Relaxed point defects in MgZnSi2P4 (I-4)

Each is one defect in a periodic cell, named by the atoms that it adds and removes. Nearby atoms may have rearranged, and its site needn't be the most stable one. Unless it was free, the lattice is the bulk crystal's, which may come from another functional.

One Si vacancy (Mg8P32Si15Zn8), relaxed in r2SCAN:
63
Lattice="-11.051 0 0 0 -11.051 0 16.5765 16.5765 10.4306" pbc="T T T"
Mg -5.557 -10.958 0.036
Si -2.769 -8.277 0.043
Mg -5.564 -5.474 -0.001
Si -2.808 -2.712 0.003
P -7.06 -6.961 1.348
P -3.988 -4.089 1.347
P 1.598 -4.137 1.308
P -7.069 -1.409 1.344
P -1.548 -1.43 1.333
P 1.552 1.445 1.316
P -1.535 -6.933 1.357
P -4 1.471 1.424
Zn -0.02 -2.833 2.518
Si 2.756 -5.586 2.641
Si -2.784 -5.521 2.624
Zn -5.542 -2.764 2.604
Si -2.773 -0.02 2.606
Si 2.743 0.007 2.61
Zn 0.014 2.766 2.615
Zn -5.619 2.757 2.719
P 1.267 -1.279 3.756
P -1.345 -4.291 3.861
P 4.183 -4.331 3.863
P -4.229 -1.2 3.877
P -1.292 1.157 3.865
P -4.193 4.287 3.906
P 4.003 1.272 4.036
P 1.343 4.24 3.963
P 0.177 0.07 5.112
Mg 2.737 -2.761 5.159
Mg 8.293 -2.731 5.23
Si 5.497 0.045 5.211
Mg -2.688 2.764 5.239
Si -0.019 5.536 5.209
Si 5.478 5.486 5.228
Mg 2.287 2.511 5.656
P 9.947 9.814 6.448
P 6.746 1.349 6.547
P 4.219 4.121 6.528
P 1.243 6.862 6.543
P 4.338 9.666 6.514
P 9.866 4.227 6.588
P 6.727 6.829 6.553
Si 11.311 2.818 7.68
Si 5.532 2.792 7.79
Zn 8.307 5.532 7.807
Si 5.555 8.272 7.827
Si 11.092 8.333 7.754
Zn 8.39 11.126 7.777
Zn 2.787 5.531 7.858
Zn 3.07 10.824 8.076
P 9.633 7.139 9.03
P 6.997 9.55 9.024
P 9.756 12.676 8.978
P 6.967 3.975 9.083
P 4.103 7.097 9.11
P 12.465 9.533 9.114
P 4.072 12.656 9.07
P 12.462 4.1 9.175
Mg 5.533 5.521 10.425
Si 8.295 8.319 10.405
Mg 5.539 11.062 10.404
Si 8.357 13.798 10.378
